Relaxed point defects in MnCr3Fe4Si8Al8 (Cmm2)

Each is one defect in a periodic cell, named by the atoms that it adds and removes. Nearby atoms may have rearranged, and its site needn't be the most stable one. Unless it was free, the lattice is the bulk crystal's, which may come from another functional.

One interstitial H atom (Al16Cr6Fe8HMn2Si16, net moment 3 μB), relaxed in r2SCAN with the lattice free:
49
Lattice="0.0192 -8.5505 0.0056 4.2641 4.2604 7.9843 -17.0615 -17.0522 -15.9604" pbc="T T T"
Al -14.909 -23.47 -12.78
Al -14.92 -19.2 -12.784
Al -12.791 -19.23 -11.151
Al -12.786 -14.923 -11.158
Cr -12.788 -17.065 -9.795
Fe -10.645 -14.932 -9.755
Fe -10.659 -10.671 -9.772
Mn -12.821 -21.38 -9.748
Si -12.786 -19.224 -8.683
Si -10.627 -17.074 -8.662
Si -12.784 -14.935 -8.671
Si -10.682 -12.8 -8.655
Si -10.648 -14.935 -7.305
Si -8.528 -12.802 -7.308
Si -10.663 -10.665 -7.309
Si -8.518 -8.526 -7.331
Cr -10.643 -17.074 -6.187
Fe -8.515 -14.945 -6.201
Cr -10.665 -12.801 -6.181
Fe -8.526 -10.664 -6.204
Al -8.528 -17.087 -4.804
Al -8.515 -12.812 -4.754
Al -6.382 -10.672 -4.794
Al -6.389 -6.4 -4.791
H -4.654 -8.977 -3.295
Al -6.355 -12.808 -3.189
Al -4.229 -10.777 -3.172
Al -6.498 -8.523 -3.188
Al -4.248 -6.349 -3.155
Fe -2.12 -10.681 -1.783
Cr -4.259 -8.557 -1.799
Fe -2.125 -6.416 -1.778
Mn -4.223 -4.244 -1.768
Si -4.253 -10.684 -0.679
Si -2.122 -8.543 -0.657
Si -4.258 -6.393 -0.69
Si -2.122 -4.284 -0.669
Si 0.017 -4.289 0.611
Si 0.012 -8.553 0.653
Si -2.122 -6.413 0.686
Si -2.135 -2.137 0.681
Cr -2.115 -8.552 1.808
Fe 0.018 -6.416 1.78
Cr -2.125 -4.274 1.805
Fe 0.008 -2.137 1.76
Al 0.034 -4.231 3.086
Al 0.005 -0.02 3.168
Al 2.179 -4.275 4.79
Al 2.133 -0.019 4.777
